Relaxed structures from a DFT study of Sn on Si's site in free-standing monolayer MoSi2N4

They can include metastable forms and reference structures, such as a clean host or a free molecule. Learned potentials proposed many of the starting structures, and made any amorphous part.

A slab (Mo36N144Si71Sn, charge -1, net moment 1 μB), relaxed in HSE06:
252
Lattice="17.2989 0 0 -8.6494 14.9813 0 0 0 23" pbc="T T F"
N 1.446 0.83 7.345
N 15.853 0.83 7.345
N 0 3.334 7.345
N 4.324 0.832 7.358
N 7.207 0.833 7.354
N 10.092 0.833 7.355
N 12.974 0.832 7.358
N 2.881 3.328 7.363
N 5.764 3.329 7.357
N 8.649 3.33 7.353
N 11.535 3.329 7.357
N 14.418 3.328 7.363
N -1.441 5.826 7.358
N 1.441 5.826 7.358
N 4.324 5.824 7.356
N 7.207 5.826 7.351
N 10.091 5.826 7.351
N 12.975 5.824 7.357
N -2.883 8.322 7.354
N 0 8.323 7.354
N 2.883 8.322 7.354
N 5.767 8.323 7.352
N 8.649 8.323 7.351
N 11.532 8.323 7.352
N -4.326 10.82 7.354
N -1.442 10.82 7.353
N 1.442 10.82 7.353
N 4.325 10.82 7.354
N 7.209 10.822 7.357
N 10.09 10.822 7.356
N -5.766 13.317 7.358
N -2.884 13.317 7.354
N 0 13.317 7.353
N 2.883 13.317 7.355
N 5.766 13.317 7.358
N 8.649 13.32 7.363
Si 0 1.665 7.836
Si 2.882 1.663 7.867
Si 5.765 1.664 7.861
Si 8.649 1.665 7.857
Si 11.534 1.664 7.862
Si 14.417 1.663 7.867
Si -1.439 4.161 7.867
Si 1.439 4.161 7.867
Si 4.322 4.16 7.865
Si 7.207 4.162 7.857
Si 10.092 4.162 7.857
Si 12.977 4.16 7.865
Si -2.882 6.657 7.861
Si 0 6.658 7.863
Si 2.882 6.657 7.861
Si 5.766 6.658 7.857
Si 8.649 6.658 7.855
Si 11.533 6.658 7.857
Si -4.325 9.155 7.857
Si -1.442 9.155 7.858
Si 1.441 9.155 7.858
Si 4.325 9.155 7.857
Si 7.208 9.156 7.857
Si 10.09 9.156 7.857
Si -5.767 11.654 7.861
Si -2.883 11.652 7.858
Si 0 11.652 7.858
Si 2.883 11.652 7.858
Si 5.767 11.654 7.861
Si 8.649 11.656 7.865
Si -4.325 14.149 7.862
Si -1.442 14.149 7.858
Si 1.442 14.149 7.859
Si 4.325 14.149 7.863
Si -7.207 14.152 7.867
Si 7.207 14.152 7.867
N 0 1.664 9.556
N 2.885 1.658 9.598
N 5.765 1.664 9.592
N 8.65 1.664 9.587
N 11.534 1.664 9.592
N 14.414 1.658 9.599
N -1.436 4.166 9.598
N 1.436 4.166 9.598
N 4.318 4.158 9.595
N 7.206 4.162 9.587
N 10.093 4.162 9.588
N 12.98 4.158 9.596
N -2.882 6.657 9.591
N 0 6.661 9.593
N 2.882 6.658 9.591
N 5.766 6.657 9.587
N 8.649 6.658 9.585
N 11.533 6.656 9.587
N -4.325 9.156 9.587
N -1.441 9.157 9.589
N 1.441 9.157 9.589
N 4.324 9.156 9.587
N 7.209 9.156 9.587
N 10.089 9.156 9.587
N -5.767 11.654 9.591
N -2.882 11.652 9.589
N 0 11.652 9.589
N 2.882 11.652 9.589
N 5.766 11.654 9.592
N 8.65 11.66 9.595
N -4.323 14.148 9.593
N -1.441 14.148 9.589
N 1.441 14.148 9.589
N 4.322 14.148 9.593
N -7.201 14.152 9.598
N 7.201 14.152 9.598
Mo 0 0.018 10.826
Mo 5.769 -0.001 10.822
Mo 8.649 0 10.82
Mo 11.53 -0.001 10.822
Mo -1.426 2.488 10.827
Mo 1.426 2.488 10.826
Mo 4.322 2.492 10.828
Mo 7.208 2.498 10.817
Mo 10.091 2.498 10.818
Mo 12.977 2.491 10.828
Mo -2.877 4.994 10.828
Mo 0 4.999 10.831
Mo 2.877 4.994 10.827
Mo 5.763 4.992 10.821
Mo 8.649 4.994 10.818
Mo 11.536 4.992 10.821
Mo -4.326 7.491 10.817
Mo -1.442 7.493 10.822
Mo 1.442 7.493 10.822
Mo 4.326 7.491 10.817
Mo 7.208 7.491 10.817
Mo 10.091 7.49 10.817
Mo -5.767 9.987 10.817
Mo -2.883 9.988 10.819
Mo 0 9.988 10.821
Mo 2.883 9.988 10.82
Mo 5.767 9.987 10.817
Mo 8.649 9.992 10.82
Mo -7.204 12.49 10.827
Mo -4.323 12.483 10.822
Mo -1.441 12.484 10.821
Mo 1.441 12.484 10.821
Mo 4.322 12.483 10.822
Mo 7.204 12.49 10.827
Mo -5.762 14.979 10.831
Mo 5.762 14.979 10.831
N -0.001 1.665 11.936
N 5.774 1.666 12.047
N 8.65 1.667 12.048
N 11.525 1.666 12.048
N 7.208 4.162 12.048
N 10.091 4.162 12.049
N -2.888 6.664 12.047
N 2.888 6.664 12.047
N 5.767 6.658 12.048
N 8.649 6.658 12.048
N 11.532 6.658 12.048
N -4.327 9.154 12.047
N 4.326 9.154 12.047
N 7.208 9.155 12.048
N 10.091 9.155 12.048
N -5.764 11.645 12.047
N 5.764 11.645 12.047
N 2.88 1.655 12.063
N 14.419 1.655 12.064
N -1.432 4.163 12.063
N 1.431 4.163 12.063
N 4.321 4.159 12.055
N 12.978 4.159 12.055
N 0 6.666 12.054
N -1.442 9.157 12.052
N 1.442 9.157 12.052
N -2.882 11.651 12.052
N 0 11.652 12.052
N 2.881 11.651 12.052
N 8.65 11.657 12.054
N -4.318 14.145 12.054
N -1.44 14.149 12.052
N 1.439 14.149 12.052
N 4.317 14.145 12.054
N -7.201 14.158 12.062
N 7.201 14.158 12.063
Si 2.851 1.644 13.816
Si 14.447 1.644 13.817
Si 5.768 1.664 13.782
Si 8.65 1.665 13.782
Si 11.531 1.664 13.783
Si -1.409 4.143 13.816
Si 1.408 4.143 13.815
Si 4.311 4.153 13.792
Si 7.205 4.161 13.783
Si 10.094 4.161 13.783
Si 12.988 4.153 13.792
Si -2.883 6.66 13.782
Si 0 6.652 13.795
Si 2.883 6.66 13.782
Si 5.765 6.656 13.782
Si 8.649 6.658 13.782
Si 11.534 6.656 13.782
Si -4.325 9.155 13.781
Si -1.442 9.154 13.787
Si 1.441 9.154 13.787
Si 4.325 9.155 13.782
Si 7.209 9.158 13.782
Si 10.09 9.158 13.782
Si -5.765 11.651 13.782
Si -2.884 11.653 13.787
Si 0 11.652 13.787
Si 2.884 11.653 13.787
Si 5.765 11.652 13.783
Si 8.649 11.669 13.792
Si -1.443 14.15 13.787
Si 1.443 14.15 13.787
Si -7.207 14.187 13.816
Si -4.33 14.152 13.795
Si 4.33 14.152 13.796
Si 7.206 14.188 13.816
N 4.348 0.835 14.275
N 7.213 0.834 14.282
N 10.086 0.834 14.283
N 12.951 0.835 14.276
N 2.879 3.327 14.294
N 5.767 3.331 14.282
N 8.649 3.331 14.281
N 11.532 3.331 14.282
N 14.42 3.325 14.295
N -1.456 5.844 14.275
N 1.456 5.844 14.275
N 4.327 5.826 14.282
N 7.209 5.827 14.282
N 10.09 5.827 14.282
N 12.972 5.826 14.282
N -2.887 8.327 14.282
N 0 8.327 14.287
N 2.887 8.327 14.282
N 5.768 8.322 14.281
N 8.649 8.322 14.282
N 11.531 8.322 14.281
N -4.323 10.814 14.282
N -1.441 10.82 14.286
N 1.441 10.82 14.286
N 4.323 10.815 14.282
N 7.209 10.818 14.281
N 10.09 10.818 14.281
N -5.757 13.295 14.275
N -2.88 13.315 14.287
N 0 13.317 14.286
N 2.879 13.315 14.287
N 5.757 13.296 14.275
N 8.649 13.323 14.294
N 1.551 0.769 14.424
N 15.747 0.77 14.423
N 0 3.454 14.422
Sn 0.001 1.666 15.655

A slab (Mo36N144Si71Sn, charge -2), relaxed in r2SCAN+rVV10:
252
Lattice="17.3378 0 0 -8.6689 15.015 0 0 0 23" pbc="T T F"
N 1.449 0.832 7.345
N 15.888 0.832 7.345
N 0 3.342 7.345
N 4.334 0.834 7.359
N 7.223 0.834 7.355
N 10.114 0.834 7.355
N 13.003 0.834 7.359
N 2.888 3.336 7.362
N 5.778 3.337 7.357
N 8.669 3.337 7.353
N 11.559 3.337 7.357
N 14.449 3.336 7.363
N -1.445 5.839 7.359
N 1.444 5.839 7.359
N 4.333 5.838 7.357
N 7.224 5.839 7.352
N 10.114 5.839 7.352
N 13.004 5.838 7.357
N -2.89 8.341 7.355
N 0 8.341 7.357
N 2.889 8.341 7.355
N 5.779 8.342 7.353
N 8.669 8.342 7.352
N 11.558 8.342 7.354
N -4.335 10.845 7.355
N -1.445 10.844 7.355
N 1.445 10.844 7.355
N 4.334 10.845 7.355
N 7.224 10.846 7.357
N 10.113 10.846 7.357
N -5.78 13.347 7.359
N -2.89 13.347 7.356
N 0 13.347 7.355
N 2.89 13.347 7.356
N 5.779 13.347 7.359
N 8.669 13.348 7.363
Si 0 1.668 7.846
Si 2.886 1.667 7.878
Si 5.776 1.668 7.868
Si 8.669 1.668 7.863
Si 11.561 1.668 7.868
Si 14.451 1.667 7.878
Si -1.442 4.169 7.878
Si 1.442 4.169 7.878
Si 4.33 4.169 7.871
Si 7.222 4.17 7.863
Si 10.115 4.17 7.863
Si 13.007 4.169 7.871
Si -2.888 6.671 7.868
Si 0 6.671 7.871
Si 2.887 6.672 7.868
Si 5.778 6.673 7.863
Si 8.669 6.674 7.861
Si 11.56 6.673 7.863
Si -4.334 9.176 7.863
Si -1.445 9.175 7.865
Si 1.444 9.175 7.865
Si 4.334 9.176 7.863
Si 7.224 9.178 7.863
Si 10.113 9.178 7.863
Si -5.78 11.681 7.868
Si -2.891 11.679 7.865
Si 0 11.679 7.864
Si 2.89 11.679 7.865
Si 5.78 11.681 7.868
Si 8.669 11.683 7.871
Si -7.225 14.185 7.878
Si -4.337 14.182 7.871
Si -1.446 14.181 7.865
Si 1.445 14.181 7.865
Si 4.336 14.182 7.871
Si 7.224 14.185 7.878
N 0 1.668 9.561
N 2.886 1.665 9.602
N 5.776 1.668 9.595
N 8.669 1.667 9.591
N 11.561 1.668 9.595
N 14.452 1.665 9.602
N -1.44 4.169 9.602
N 1.439 4.17 9.602
N 4.331 4.169 9.598
N 7.223 4.171 9.591
N 10.115 4.171 9.591
N 13.006 4.169 9.598
N -2.888 6.672 9.595
N 0 6.673 9.598
N 2.888 6.672 9.595
N 5.779 6.672 9.591
N 8.669 6.674 9.589
N 11.559 6.672 9.591
N -4.334 9.177 9.591
N -1.445 9.176 9.594
N 1.444 9.176 9.594
N 4.333 9.177 9.591
N 7.225 9.177 9.591
N 10.113 9.177 9.591
N -5.78 11.681 9.595
N -2.889 11.679 9.594
N 0 11.679 9.593
N 2.889 11.679 9.594
N 5.78 11.681 9.595
N 8.669 11.682 9.598
N -7.223 14.186 9.602
N -4.335 14.181 9.598
N -1.445 14.18 9.594
N 1.444 14.18 9.594
N 4.334 14.181 9.598
N 7.222 14.186 9.602
Mo 0 0.033 10.845
Mo 5.778 0 10.841
Mo 8.669 0 10.838
Mo 11.559 0 10.841
Mo -1.416 2.486 10.846
Mo 1.416 2.486 10.845
Mo 4.329 2.501 10.846
Mo 7.223 2.503 10.835
Mo 10.114 2.503 10.835
Mo 13.009 2.501 10.846
Mo -2.886 5.001 10.846
Mo 2.885 5.001 10.846
Mo 5.776 5.004 10.839
Mo 8.669 5.005 10.835
Mo 11.561 5.004 10.839
Mo -4.334 7.507 10.836
Mo -1.445 7.507 10.841
Mo 1.444 7.507 10.841
Mo 4.334 7.507 10.835
Mo 7.224 7.508 10.835
Mo 10.113 7.508 10.835
Mo -5.78 10.011 10.836
Mo -2.89 10.01 10.838
Mo 0 10.01 10.84
Mo 2.889 10.01 10.838
Mo 5.779 10.011 10.835
Mo 8.669 10.013 10.839
Mo -7.226 12.518 10.846
Mo -4.335 12.513 10.841
Mo -1.445 12.513 10.84
Mo 1.444 12.513 10.84
Mo 4.334 12.513 10.841
Mo 7.225 12.518 10.846
Mo 2.886 0.002 10.851
Mo 14.451 0.002 10.851
Mo 0 5.002 10.851
N 0 1.668 12.016
N 2.879 1.664 12.102
N 5.785 1.671 12.081
N 8.669 1.67 12.08
N 11.552 1.671 12.081
N 14.459 1.663 12.102
N -1.435 4.164 12.102
N 1.434 4.164 12.101
N 4.332 4.17 12.088
N 7.225 4.171 12.08
N 10.113 4.171 12.08
N 13.005 4.17 12.088
N -2.895 6.678 12.081
N 0 6.679 12.088
N 2.894 6.678 12.081
N 5.78 6.674 12.08
N 8.669 6.673 12.08
N 11.557 6.674 12.08
N -4.336 9.175 12.08
N -1.446 9.177 12.085
N 1.445 9.177 12.084
N 4.335 9.175 12.08
N 7.224 9.175 12.08
N 10.113 9.175 12.08
N -5.778 11.672 12.081
N -2.889 11.677 12.085
N 0 11.679 12.085
N 2.888 11.677 12.085
N 5.777 11.672 12.081
N 8.669 11.681 12.088
N -7.225 14.193 12.101
N -4.33 14.179 12.088
N -1.444 14.181 12.084
N 1.443 14.181 12.084
N 4.33 14.179 12.088
N 7.224 14.193 12.101
Si 2.855 1.649 13.844
Si 14.482 1.649 13.845
Si 5.779 1.667 13.813
Si 8.669 1.668 13.812
Si 11.558 1.667 13.813
Si -1.411 4.151 13.844
Si 1.411 4.152 13.844
Si 4.318 4.162 13.823
Si 7.22 4.17 13.812
Si 10.117 4.17 13.812
Si 13.019 4.162 13.823
Si -2.889 6.675 13.814
Si 0 6.666 13.827
Si 2.888 6.675 13.814
Si 5.776 6.671 13.812
Si 8.669 6.673 13.811
Si 11.561 6.671 13.812
Si -4.335 9.176 13.812
Si -1.445 9.174 13.818
Si 1.444 9.174 13.818
Si 4.334 9.176 13.812
Si 7.225 9.18 13.812
Si 10.112 9.18 13.812
Si -5.778 11.68 13.814
Si -2.891 11.68 13.818
Si 0 11.679 13.818
Si 2.891 11.68 13.818
Si 5.777 11.68 13.814
Si 8.668 11.697 13.823
Si -7.224 14.221 13.845
Si -4.342 14.185 13.827
Si -1.447 14.182 13.818
Si 1.446 14.182 13.818
Si 4.341 14.185 13.827
Si 7.224 14.22 13.844
N 4.36 0.836 14.313
N 7.23 0.835 14.318
N 10.107 0.835 14.318
N 12.977 0.836 14.313
N 2.886 3.335 14.333
N 5.781 3.339 14.317
N 8.669 3.339 14.315
N 11.556 3.339 14.317
N 14.451 3.334 14.334
N 4.337 5.84 14.317
N 7.225 5.84 14.316
N 10.112 5.84 14.316
N 13 5.84 14.317
N -1.46 5.861 14.313
N 1.459 5.861 14.313
N -2.894 8.347 14.318
N 0 8.347 14.322
N 2.894 8.347 14.318
N 5.781 8.341 14.315
N 8.668 8.34 14.316
N 11.557 8.341 14.315
N -4.332 10.838 14.318
N -1.445 10.845 14.321
N 1.444 10.845 14.321
N 4.331 10.838 14.318
N 7.224 10.842 14.317
N 10.113 10.842 14.317
N -5.768 13.324 14.313
N -2.885 13.344 14.322
N 0 13.346 14.321
N 2.884 13.344 14.322
N 5.767 13.324 14.313
N 8.668 13.351 14.333
N 1.567 0.764 14.471
N 15.77 0.764 14.471
N 0 3.477 14.47
Sn 0 1.67 15.655

A slab (Mo36N144Si71Sn, charge -2), relaxed in HSE06:
252
Lattice="17.2989 0 0 -8.6494 14.9813 0 0 0 23" pbc="T T F"
N 1.446 0.83 7.351
N 4.324 0.832 7.367
N 7.207 0.832 7.364
N 10.092 0.832 7.364
N 12.975 0.832 7.367
N 15.853 0.83 7.351
N 0 3.335 7.351
N 2.882 3.328 7.37
N 5.765 3.329 7.366
N 8.649 3.329 7.363
N 11.534 3.329 7.366
N 14.417 3.328 7.37
N -1.441 5.826 7.367
N 1.441 5.826 7.367
N 4.324 5.825 7.366
N 7.207 5.826 7.361
N 10.091 5.826 7.361
N 12.975 5.825 7.366
N -2.883 8.322 7.364
N 0 8.322 7.366
N 2.883 8.322 7.364
N 5.766 8.323 7.362
N 8.649 8.323 7.361
N 11.532 8.323 7.362
N -4.325 10.82 7.364
N -1.442 10.82 7.364
N 1.442 10.82 7.364
N 4.325 10.82 7.364
N 7.208 10.821 7.366
N 10.09 10.821 7.366
N -5.766 13.317 7.367
N -2.884 13.317 7.366
N 0 13.317 7.364
N 2.884 13.317 7.366
N 5.766 13.317 7.367
N 8.649 13.318 7.37
Si 0 1.665 7.853
Si 2.879 1.663 7.887
Si 5.763 1.664 7.878
Si 8.649 1.664 7.873
Si 11.536 1.664 7.878
Si 14.419 1.663 7.887
Si -1.438 4.159 7.887
Si 1.438 4.159 7.887
Si 4.321 4.159 7.881
Si 7.206 4.161 7.873
Si 10.093 4.161 7.873
Si 12.978 4.159 7.881
Si -2.881 6.656 7.878
Si 0 6.655 7.881
Si 2.881 6.656 7.878
Si 5.765 6.657 7.873
Si 8.649 6.658 7.871
Si 11.534 6.657 7.873
Si -4.324 9.156 7.873
Si -1.441 9.154 7.876
Si 1.441 9.154 7.876
Si 4.324 9.156 7.873
Si 7.208 9.157 7.873
Si 10.091 9.157 7.873
Si -5.767 11.655 7.878
Si -2.884 11.653 7.876
Si 0 11.652 7.875
Si 2.884 11.653 7.876
Si 5.767 11.655 7.878
Si 8.649 11.657 7.881
Si -1.443 14.149 7.876
Si 1.443 14.149 7.876
Si -7.209 14.153 7.887
Si -4.327 14.151 7.881
Si 4.327 14.151 7.881
Si 7.208 14.153 7.887
N 0 1.664 9.568
N 2.879 1.66 9.61
N 5.763 1.664 9.605
N 8.649 1.663 9.601
N 11.536 1.664 9.605
N 14.42 1.66 9.61
N -1.436 4.16 9.61
N 1.435 4.16 9.61
N 4.321 4.159 9.608
N 7.206 4.162 9.601
N 10.092 4.162 9.601
N 12.977 4.159 9.608
N -2.881 6.656 9.605
N 0 6.657 9.608
N 2.881 6.656 9.605
N 5.766 6.657 9.601
N 8.649 6.658 9.599
N 11.533 6.657 9.601
N -4.324 9.156 9.601
N -1.441 9.155 9.604
N 1.441 9.155 9.604
N 4.324 9.156 9.601
N 7.209 9.156 9.601
N 10.09 9.156 9.601
N -5.767 11.655 9.605
N -2.883 11.653 9.604
N 0 11.652 9.604
N 2.883 11.653 9.604
N 5.767 11.655 9.605
N 8.649 11.656 9.608
N -4.326 14.15 9.608
N -1.442 14.148 9.604
N 1.442 14.148 9.604
N 4.326 14.15 9.608
N -7.206 14.155 9.61
N 7.206 14.155 9.61
Mo 0 0.033 10.839
Mo 2.879 0.002 10.847
Mo 5.765 0 10.837
Mo 8.649 0 10.835
Mo 11.534 0 10.837
Mo 14.419 0.002 10.847
Mo -1.413 2.48 10.839
Mo 1.413 2.48 10.839
Mo 4.318 2.496 10.842
Mo 7.207 2.497 10.832
Mo 10.092 2.497 10.832
Mo 12.98 2.496 10.842
Mo -2.879 4.989 10.842
Mo 0 4.989 10.847
Mo 2.879 4.989 10.842
Mo 5.763 4.992 10.835
Mo 8.649 4.994 10.832
Mo 11.535 4.992 10.835
Mo -4.324 7.49 10.832
Mo -1.441 7.489 10.837
Mo 1.441 7.489 10.837
Mo 4.324 7.49 10.832
Mo 7.208 7.491 10.832
Mo 10.091 7.491 10.832
Mo -5.767 9.989 10.832
Mo -2.883 9.988 10.835
Mo 0 9.987 10.836
Mo 2.883 9.988 10.835
Mo 5.767 9.989 10.832
Mo 8.649 9.991 10.835
Mo -7.21 12.491 10.842
Mo -4.326 12.485 10.837
Mo -1.442 12.485 10.836
Mo 1.442 12.485 10.836
Mo 4.325 12.485 10.837
Mo 7.21 12.491 10.842
N 0 1.665 11.995
N 2.87 1.66 12.085
N 5.772 1.667 12.064
N 8.649 1.666 12.063
N 11.527 1.667 12.064
N 14.429 1.66 12.085
N -1.431 4.152 12.085
N 1.43 4.153 12.085
N 4.323 4.16 12.07
N 7.208 4.162 12.063
N 10.09 4.162 12.063
N 12.976 4.16 12.07
N -2.888 6.662 12.064
N 0 6.663 12.07
N 2.888 6.662 12.064
N 5.767 6.659 12.063
N 8.649 6.658 12.062
N 11.532 6.659 12.063
N -4.326 9.155 12.063
N -1.442 9.156 12.067
N 1.442 9.156 12.067
N 4.326 9.155 12.063
N 7.208 9.155 12.063
N 10.091 9.155 12.063
N -5.765 11.646 12.064
N 5.765 11.646 12.064
N -2.883 11.651 12.067
N 0 11.652 12.068
N 2.882 11.651 12.067
N 8.649 11.654 12.07
N -4.321 14.147 12.07
N -1.44 14.149 12.067
N 1.44 14.149 12.067
N 4.321 14.147 12.07
N -7.21 14.163 12.085
N 7.21 14.163 12.085
Si 2.848 1.644 13.829
Si 14.45 1.644 13.83
Si 5.766 1.663 13.796
Si 8.649 1.665 13.795
Si 11.533 1.663 13.796
Si -1.406 4.141 13.829
Si 1.406 4.141 13.829
Si 4.308 4.152 13.805
Si 7.204 4.16 13.795
Si 10.095 4.16 13.795
Si 12.991 4.152 13.805
Si 0 6.65 13.81
Si -2.882 6.659 13.796
Si 2.881 6.659 13.796
Si 5.763 6.656 13.795
Si 8.649 6.658 13.794
Si 11.535 6.656 13.795
Si -4.325 9.155 13.795
Si -1.441 9.153 13.8
Si 1.441 9.153 13.8
Si 4.325 9.155 13.795
Si 7.209 9.159 13.795
Si 10.09 9.159 13.795
Si -5.765 11.653 13.796
Si -2.885 11.653 13.8
Si 0 11.652 13.8
Si 2.885 11.653 13.8
Si 5.765 11.654 13.796
Si 8.649 11.672 13.805
Si -1.444 14.15 13.8
Si 1.443 14.15 13.8
Si -7.208 14.19 13.829
Si -4.332 14.153 13.81
Si 4.332 14.153 13.81
Si 7.207 14.19 13.829
N 4.35 0.834 14.297
N 7.214 0.834 14.302
N 10.085 0.834 14.302
N 12.948 0.834 14.297
N 2.879 3.327 14.318
N 5.768 3.331 14.301
N 8.649 3.331 14.299
N 11.531 3.331 14.301
N 14.419 3.327 14.318
N -1.456 5.847 14.297
N 1.456 5.847 14.297
N 4.327 5.826 14.301
N 7.209 5.827 14.3
N 10.09 5.827 14.3
N 12.972 5.826 14.301
N -2.887 8.328 14.302
N 0 8.328 14.306
N 2.887 8.328 14.302
N 5.768 8.322 14.299
N 8.649 8.322 14.3
N 11.531 8.322 14.299
N -4.323 10.814 14.302
N -1.441 10.82 14.305
N 1.441 10.82 14.305
N 4.322 10.814 14.302
N 7.209 10.818 14.301
N 10.09 10.818 14.301
N -5.755 13.294 14.297
N -2.879 13.314 14.306
N 0 13.316 14.305
N 2.879 13.314 14.306
N 5.755 13.294 14.297
N 8.649 13.321 14.317
N 1.565 0.761 14.465
N 15.733 0.761 14.465
N 0 3.471 14.465
Sn 0 1.665 15.649
